Relaxed crystal structures

Cd2ClF3 (Cmcm), relaxed in HSE06:
{"group": "Cmcm", "cell": {"a": 7.245, "b": 8.237, "c": 7.065}, "sites": [["Cd", "4a", 0, 0, 0], ["Cd", "4c", 0, 0.4502, 0.25], ["Cl", "4c", 0, 0.7833, 0.25], ["F", "4c", 0, 0.1817, 0.25], ["F", "8e", 0.3119, 0, 0]]}

CdF2 (Fm-3m), relaxed in HSE06:
{"group": "Fm-3m", "cell": {"a": 5.418}, "sites": [["Cd", "4a", 0, 0, 0], ["F", "8c", 0.25, 0.25, 0.25]]}

CdF2 (Pnma), relaxed in HSE06:
{"group": "Pnma", "cell": {"a": 5.822, "b": 3.633, "c": 7.049}, "sites": [["Cd", "4c", 0.2562, 0.25, 0.0993], ["F", "4c", 0.8638, 0.25, 0.087], ["F", "4c", 0.4972, 0.25, 0.8453]]}

CdF (I4/mmm), relaxed in HSE06:
{"group": "I4/mmm", "cell": {"a": 3.536, "c": 11.172}, "sites": [["Cd", "4e", 0, 0, 0.1177], ["F", "4e", 0, 0, 0.3136]]}

CdF2 (P-62m), relaxed in HSE06:
{"group": "P-62m", "cell": {"a": 5.971, "c": 3.509}, "sites": [["Cd", "1b", 0, 0, 0.5], ["Cd", "2c", "1/3", "2/3", 0], ["F", "3f", 0.2609, 0, 0], ["F", "3g", 0.594, 0, 0.5]]}

CdF2 (P63/mmc), relaxed in HSE06:
{"group": "P6_3/mmc", "cell": {"a": 3.763, "c": 6.065}, "sites": [["Cd", "2c", "1/3", "2/3", 0.25], ["F", "2a", 0, 0, 0], ["F", "2d", "1/3", "2/3", 0.75]]}

CaF2 (P63/mmc), relaxed in HSE06:
{"group": "P6_3/mmc", "cell": {"a": 3.85, "c": 5.834}, "sites": [["Ca", "2c", "1/3", "2/3", 0.25], ["F", "2a", 0, 0, 0], ["F", "2d", "1/3", "2/3", 0.75]]}

Cd2F (P-3m1), relaxed in HSE06:
{"group": "P-3m1", "cell": {"a": 3.039, "c": 6.921}, "sites": [["Cd", "2d", "1/3", "2/3", 0.2711], ["F", "1a", 0, 0, 0]]}
